Relaxed structures from a DFT study of the hcp Ru(0001) / about 10 Å of melt-quenched Ti3SiN4 / hcp Ru(0001) junction

They can include metastable forms and reference structures, such as a clean host or a free molecule. Learned potentials proposed many of the starting structures, and made any amorphous part.

One of the parted halves (N32Ru60Si7Ti24), relaxed in r2SCAN with the first 24 atoms held:
123
Lattice="9.3681 0 0 -4.6841 8.113 0 0 0 42" pbc="T T F"
Ru 3.123 0 6.5
Ru 7.807 0 6.5
Ru 0.781 1.352 6.5
Ru 5.465 1.352 6.5
Ru -1.561 2.704 6.5
Ru 3.123 2.704 6.5
Ru 0.781 4.057 6.5
Ru 5.465 4.057 6.5
Ru -1.561 5.409 6.5
Ru 3.123 5.409 6.5
Ru -3.903 6.761 6.5
Ru 0.781 6.761 6.5
Ru 0 0 8.631
Ru 4.684 0 8.631
Ru 2.342 1.352 8.631
Ru 7.026 1.352 8.631
Ru 0 2.704 8.631
Ru 4.684 2.704 8.631
Ru -2.342 4.057 8.631
Ru 2.342 4.057 8.631
Ru 0 5.409 8.631
Ru 4.684 5.409 8.631
Ru -2.342 6.761 8.631
Ru 2.342 6.761 8.631
Ru -1.562 2.703 10.749
Ru 0.787 6.748 10.749
Ru 3.125 8.107 10.741
Ru 3.114 0.009 10.75
Ru 0.787 1.35 10.759
Ru 5.467 1.354 10.76
Ru 3.111 2.703 10.755
Ru 0.785 4.052 10.757
Ru 5.46 4.059 10.757
Ru -1.568 5.408 10.762
Ru 3.114 5.401 10.769
Ru 5.457 6.763 10.762
Ru -0.002 8.095 12.817
Ru -0.004 0.016 12.852
Ru 7.047 1.317 12.873
Ru 2.331 1.372 12.947
Ru 0.021 2.701 12.894
Ru 4.658 2.71 12.886
Ru 2.356 4.057 12.882
Ru 7.011 4.074 12.85
Ru -0.021 5.395 12.861
Ru 4.665 5.386 12.886
Ru -2.339 6.748 12.89
Ru 2.373 6.754 12.928
Ru 7.727 2.73 14.949
Ru 0.754 6.774 14.898
Ru 7.831 0.01 14.992
Ru 3.17 0.063 14.956
Ru 5.425 1.306 14.951
Ru 0.842 4.138 14.974
Ru 5.436 4.075 14.985
Ru 5.446 6.733 15.023
Ru 3.193 2.726 15.088
Ru 0.821 1.348 15.172
Ru -1.571 5.459 15.213
Ru 3.051 5.416 15.368
N 6.115 5.381 16.441
N -4.367 8.017 16.476
Si -0.22 3.046 16.659
Si 6.578 2.032 16.871
Ti 1.753 7.389 17.118
Si -0.311 5.926 17.186
Ti -2.516 7.236 17.163
Ti 3.864 1.553 17.315
N 3.119 5.828 17.391
Ti 4.647 4.45 17.478
N -0.239 7.738 17.68
N 7.426 0.855 17.838
Ti 1.775 4.315 17.75
Ti 0.07 0.796 18.168
N 5.572 2.588 18.187
N 0.12 2.861 18.333
N 2.148 0.598 18.574
N 3.16 3.08 18.613
N -1.369 5.745 18.652
Ti 3.315 6.21 19.316
N 1.505 5.15 19.547
N 4.834 5.056 19.513
Si 2.414 1.93 19.64
Ti -0.805 7.609 19.607
Ti 7.002 1.47 19.657
Ti -0.105 4.031 19.947
Ti -2.671 5.397 19.948
N 4.072 8.062 19.853
Ti 4.853 3.089 20.006
N 1.157 7.93 20.159
N 7.157 3.511 20.314
N 3.618 1.27 20.736
N 1.271 2.442 20.802
N -2.328 6.945 21.032
Ti 1.345 6.179 21.21
Si 3.512 7.946 21.46
Ti 5.287 0.845 21.779
Ti 1.902 0.388 21.922
N 7.38 1.297 21.87
Si 1.668 3.517 22.076
N 0.064 4.399 22.101
N 5.167 2.802 22.227
Ti 7.027 3.164 22.231
N 2.776 4.845 22.179
Ti -1.187 6.211 22.602
N 0.674 7.168 22.813
N 4.565 7.793 22.833
Ti 4.493 4.412 23.045
N -2.907 5.068 23.165
Ti 2.804 6.583 23.508
N 1.723 2.703 23.61
N -1.87 7.87 23.635
Ti 0.144 3.927 24.005
Ti 8.342 0.975 24.302
N -1.46 3.016 24.323
Ti -3.852 6.81 24.304
N 4.088 5.558 24.519
Ti 0.283 7.417 24.621
Ti 2.194 1.19 24.691
Si -2.16 4.672 24.848
N -0.529 5.547 24.756
N 2.186 8.038 24.753
N 0.608 0.411 25.297

One of the parted halves (N32Ru60Si7Ti24), relaxed in r2SCAN with the first 24 atoms held:
123
Lattice="9.3681 0 0 -4.6841 8.113 0 0 0 42" pbc="T T F"
Ru 3.123 0 6.5
Ru 7.807 0 6.5
Ru 0.781 1.352 6.5
Ru 5.465 1.352 6.5
Ru -1.561 2.704 6.5
Ru 3.123 2.704 6.5
Ru 0.781 4.057 6.5
Ru 5.465 4.057 6.5
Ru -1.561 5.409 6.5
Ru 3.123 5.409 6.5
Ru -3.903 6.761 6.5
Ru 0.781 6.761 6.5
Ru 0 0 8.631
Ru 4.684 0 8.631
Ru 2.342 1.352 8.631
Ru 7.026 1.352 8.631
Ru 0 2.704 8.631
Ru 4.684 2.704 8.631
Ru -2.342 4.057 8.631
Ru 2.342 4.057 8.631
Ru 0 5.409 8.631
Ru 4.684 5.409 8.631
Ru -2.342 6.761 8.631
Ru 2.342 6.761 8.631
Ru -1.562 2.704 10.75
Ru 0.787 6.748 10.748
Ru 3.125 8.107 10.741
Ru 3.114 0.009 10.751
Ru 0.787 1.35 10.759
Ru 5.467 1.354 10.76
Ru 3.111 2.704 10.755
Ru 0.785 4.053 10.757
Ru 5.46 4.059 10.757
Ru -1.568 5.408 10.762
Ru 3.114 5.402 10.77
Ru 5.457 6.763 10.762
Ru -0.002 8.096 12.818
Ru -0.004 0.016 12.852
Ru 7.047 1.318 12.873
Ru 2.331 1.373 12.947
Ru 0.021 2.702 12.893
Ru 4.658 2.711 12.886
Ru 2.355 4.058 12.883
Ru 7.011 4.075 12.851
Ru -0.021 5.396 12.861
Ru 4.665 5.387 12.886
Ru -2.34 6.749 12.89
Ru 2.373 6.755 12.927
Ru 7.727 2.731 14.949
Ru 0.755 6.774 14.897
Ru 7.831 0.012 14.991
Ru 3.17 0.065 14.956
Ru 5.426 1.307 14.952
Ru 0.841 4.139 14.975
Ru 5.436 4.075 14.986
Ru 5.445 6.735 15.024
Ru 3.193 2.727 15.087
Ru 0.821 1.347 15.173
Ru -1.571 5.46 15.211
Ru 3.051 5.418 15.367
N 6.116 5.381 16.44
N -4.363 8.016 16.481
Si -0.218 3.043 16.659
Si 6.581 2.033 16.872
Ti 1.753 7.391 17.118
Si -0.312 5.928 17.183
Ti -2.514 7.237 17.165
Ti 3.866 1.555 17.314
N 3.12 5.829 17.391
Ti 4.648 4.453 17.482
Ti 1.776 4.317 17.746
N -0.236 7.739 17.677
N 7.429 0.857 17.838
Ti 0.074 0.795 18.172
N 5.576 2.589 18.19
N 0.12 2.859 18.333
N 2.153 0.601 18.575
N 3.164 3.084 18.608
N -1.373 5.749 18.647
Ti 3.314 6.213 19.316
N 4.833 5.058 19.52
N 1.499 5.15 19.539
Si 2.421 1.935 19.638
Ti -0.799 7.611 19.605
Ti 7.009 1.468 19.66
Ti -0.104 4.028 19.948
Ti -2.669 5.403 19.95
N 4.069 8.065 19.856
Ti 4.859 3.088 20.005
N 1.165 7.933 20.158
N 7.156 3.513 20.317
N 3.632 1.28 20.731
N 1.279 2.446 20.801
N -2.32 6.952 21.03
Ti 1.346 6.18 21.202
Si 3.509 7.939 21.463
Ti 5.292 0.843 21.786
Ti 1.933 0.406 21.925
N 7.387 1.297 21.885
Si 1.666 3.52 22.078
N 0.056 4.392 22.099
Ti 7.028 3.165 22.236
N 2.772 4.85 22.163
N 5.164 2.799 22.258
Ti -1.181 6.213 22.594
N 0.676 7.149 22.808
N 4.55 7.769 22.838
Ti 4.507 4.441 23.004
N -2.908 5.086 23.152
Ti 2.783 6.572 23.519
N 1.712 2.715 23.617
N -1.83 7.892 23.66
Ti 0.136 3.921 24.003
Ti 8.31 0.975 24.28
N -1.477 3.023 24.318
Ti -3.863 6.812 24.301
N 4.082 5.548 24.51
Ti 0.231 7.422 24.597
Ti 2.168 1.201 24.718
N 2.153 8.052 24.737
Si -2.167 4.68 24.842
N -0.533 5.547 24.751
N 0.57 0.416 25.284

One of the parted halves (Ru60Si), relaxed in r2SCAN with the first 24 atoms held:
61
Lattice="9.3681 0 0 -4.6841 8.113 0 0 0 42" pbc="T T F"
Ru 2.995 1.296 33.109
Ru 7.679 1.296 33.109
Ru 0.653 2.648 33.109
Ru 5.337 2.648 33.109
Ru -1.689 4 33.109
Ru 2.995 4 33.109
Ru 0.653 5.353 33.109
Ru 5.337 5.353 33.109
Ru -1.689 6.705 33.109
Ru 2.995 6.705 33.109
Ru -4.031 8.057 33.109
Ru 0.653 8.057 33.109
Ru 1.434 1.296 35.24
Ru 6.118 1.296 35.24
Ru -0.908 2.648 35.24
Ru 3.776 2.648 35.24
Ru 1.434 4 35.24
Ru 6.118 4 35.24
Ru -0.908 5.353 35.24
Ru 3.776 5.353 35.24
Ru -3.251 6.705 35.24
Ru 1.434 6.705 35.24
Ru -0.908 8.057 35.24
Ru 3.776 8.057 35.24
Si 5.339 2.651 25.102
Ru 6.18 1.189 26.729
Ru 3.649 2.651 26.732
Ru 6.179 4.111 26.728
Ru 1.434 1.317 26.776
Ru -0.883 2.65 26.79
Ru 1.435 3.984 26.776
Ru -0.928 5.363 26.778
Ru 3.759 5.376 26.789
Ru -3.234 6.697 26.775
Ru 1.45 6.717 26.775
Ru -0.925 8.036 26.789
Ru 3.756 8.052 26.778
Ru 2.994 1.294 28.834
Ru 7.681 1.299 28.834
Ru 0.657 2.65 28.826
Ru 5.337 2.65 28.833
Ru -1.687 4.001 28.833
Ru 2.994 4.005 28.834
Ru 0.653 5.354 28.832
Ru 5.334 5.356 28.833
Ru -1.691 6.704 28.825
Ru 2.994 6.708 28.825
Ru -4.031 8.059 28.832
Ru 0.65 8.056 28.834
Ru 1.431 1.296 30.979
Ru 6.112 1.3 30.974
Ru -0.914 2.649 30.989
Ru 3.778 2.649 30.973
Ru 1.431 4.002 30.98
Ru 6.112 3.998 30.974
Ru -0.91 5.352 30.979
Ru 3.773 5.352 30.989
Ru -3.255 6.705 30.98
Ru 1.429 6.706 30.979
Ru -0.911 8.059 30.989
Ru 3.774 8.059 30.979

One of the parted halves (N7Ru60Si2Ti7), relaxed in r2SCAN with the first 24 atoms held:
76
Lattice="9.3681 0 0 -4.6841 8.113 0 0 0 42" pbc="T T F"
Ru 3.123 0 6.5
Ru 7.807 0 6.5
Ru 0.781 1.352 6.5
Ru 5.465 1.352 6.5
Ru -1.561 2.704 6.5
Ru 3.123 2.704 6.5
Ru 0.781 4.057 6.5
Ru 5.465 4.057 6.5
Ru -1.561 5.409 6.5
Ru 3.123 5.409 6.5
Ru -3.903 6.761 6.5
Ru 0.781 6.761 6.5
Ru 0 0 8.631
Ru 4.684 0 8.631
Ru 2.342 1.352 8.631
Ru 7.026 1.352 8.631
Ru 0 2.704 8.631
Ru 4.684 2.704 8.631
Ru -2.342 4.057 8.631
Ru 2.342 4.057 8.631
Ru 0 5.409 8.631
Ru 4.684 5.409 8.631
Ru -2.342 6.761 8.631
Ru 2.342 6.761 8.631
Ru 3.138 0.021 10.747
Ru 0.791 1.356 10.746
Ru 7.802 2.695 10.746
Ru -1.555 5.397 10.745
Ru 5.445 6.749 10.744
Ru 5.451 1.357 10.768
Ru 3.135 2.713 10.773
Ru 5.439 4.048 10.752
Ru 0.801 4.055 10.755
Ru 3.115 5.407 10.763
Ru 0.789 6.769 10.758
Ru 3.097 8.1 10.762
Ru 0.014 2.709 12.825
Ru 6.991 4.04 12.823
Ru -2.347 6.784 12.761
Ru 4.676 8.103 12.814
Ru 4.69 0.001 12.936
Ru 7.012 1.338 12.893
Ru 2.348 1.372 12.9
Ru 0.026 5.402 12.857
Ru 4.665 5.393 12.932
Ru 4.683 2.699 12.994
Ru 2.368 4.06 12.973
Ru 2.326 6.735 12.961
Ru -1.587 5.426 14.821
Ru 0.731 1.336 14.932
Ru -1.522 2.741 14.923
Ru -3.86 6.815 14.913
Ru 0.741 4 15.037
Ru -1.633 8.086 14.968
Ru 3.176 8.109 15.007
Ru 5.526 1.304 15.144
Ru 5.56 4.116 15.096
Ru 3.152 5.437 15.138
Ru 0.678 6.704 15.119
Ru 3.147 2.627 15.208
Si 7.74 1.546 16.898
Ti -1.116 4.933 16.988
Ti 4.175 0.207 17.128
Ti 2.139 3.939 17.057
Ti 5.042 2.872 17.219
Ti 5.111 6.029 17.218
Ti 2.056 7.113 17.189
Ti 1.339 1.068 17.28
N 6.213 4.466 17.333
N 3.216 5.522 17.345
N 5.997 1.134 17.384
N 0.149 6.478 17.351
N 3.089 2.139 17.454
N -0.383 1.734 18.135
N -3.704 7.557 18.316
Si 8.845 0.13 18.885

One of the parted halves (N25Ru60Si6Ti17), relaxed in r2SCAN with the first 24 atoms held:
108
Lattice="9.3681 0 0 -4.6841 8.113 0 0 0 42" pbc="T T F"
Ru 0.43 1.041 33.156
Ru 5.114 1.041 33.156
Ru 2.772 2.393 33.156
Ru 7.456 2.393 33.156
Ru 0.43 3.746 33.156
Ru 5.114 3.746 33.156
Ru -1.912 5.098 33.156
Ru 2.772 5.098 33.156
Ru 0.43 6.45 33.156
Ru 5.114 6.45 33.156
Ru -1.912 7.802 33.156
Ru 2.772 7.802 33.156
Ru 3.552 1.041 35.287
Ru 8.236 1.041 35.287
Ru 1.21 2.393 35.287
Ru 5.894 2.393 35.287
Ru -1.132 3.746 35.287
Ru 3.552 3.746 35.287
Ru 1.21 5.098 35.287
Ru 5.894 5.098 35.287
Ru -1.132 6.45 35.287
Ru 3.552 6.45 35.287
Ru -3.474 7.802 35.287
Ru 1.21 7.802 35.287
N 2.666 6.674 19.098
Si 6.22 2.029 19.433
N -1.632 2.938 19.356
N 1.595 4.291 19.438
Ti 3.432 4.974 19.419
Ti 0.69 6.001 19.371
N -1.197 5.622 19.528
N 1.704 1.447 19.567
N 5.201 3.708 19.556
Ti 0.407 2.792 19.667
Ti 3.53 1.783 19.821
Si -2.418 4.43 19.858
Ti 2.735 7.265 20.896
N 3.728 0.307 21
N 6.568 1.319 21.056
N 0.878 6.406 21.139
N 3.555 5.451 21.236
N 3.124 2.856 21.387
N 6.47 4.991 21.438
N 9.086 0.035 21.477
Ti -1.264 6.401 21.492
N 0.457 2.794 21.602
Ti 1.847 1.087 21.706
Ti 1.827 4.329 21.755
Ti 4.819 3.76 21.877
Ti 5.256 0.69 22.238
Ti 8.325 1.701 22.16
Ti 5.153 6.437 22.269
N -2.643 7.393 22.477
N 1.91 7.934 23.3
N -0.604 6.074 23.361
N 5.077 2.196 23.533
N 4.613 4.857 23.499
N 7.606 3.045 23.61
N 1.746 4.781 23.676
N 2.405 1.404 23.778
N -0.408 0.915 24.022
Ti -0.46 4.262 24.296
Ti -1.897 7.274 24.312
Ti 1.09 6.614 24.353
Ti 7.024 1.3 24.568
Ti 6.021 3.843 24.55
Si 3.238 4.88 24.625
Si 3.719 2.166 24.673
Si 4.583 7.365 24.7
Si 1.037 1.431 24.871
N -1.976 5.101 25.445
N -0.29 7.783 25.405
Ru 3.469 6.444 26.537
Ru 3.595 3.675 26.582
Ru 3.589 0.988 26.736
Ru -1.088 6.422 26.745
Ru -3.512 7.841 26.698
Ru 5.924 2.369 26.817
Ru -1.155 3.741 26.821
Ru 1.23 5.054 26.793
Ru 5.89 5.13 26.814
Ru 1.227 7.859 26.761
Ru 8.219 1.032 26.858
Ru 1.181 2.486 26.862
Ru 0.446 1.043 28.923
Ru 5.089 1.049 28.938
Ru 2.788 2.399 28.896
Ru 7.453 2.381 28.904
Ru 0.41 3.784 28.924
Ru 5.104 3.767 28.885
Ru 2.774 5.09 28.876
Ru 0.452 6.432 28.892
Ru 5.076 6.462 28.877
Ru -1.913 7.781 28.912
Ru 2.788 7.795 28.891
Ru -1.937 5.095 28.96
Ru 3.539 1.04 31.023
Ru 8.24 1.034 31.032
Ru 1.209 2.4 31.026
Ru 5.884 2.399 31.041
Ru -1.138 3.742 31.046
Ru 3.551 3.748 31.009
Ru 1.222 5.099 31.039
Ru 5.877 5.103 31.039
Ru -1.13 6.45 31.024
Ru 3.544 6.441 31.02
Ru -3.48 7.796 31.033
Ru 1.213 7.802 31.015
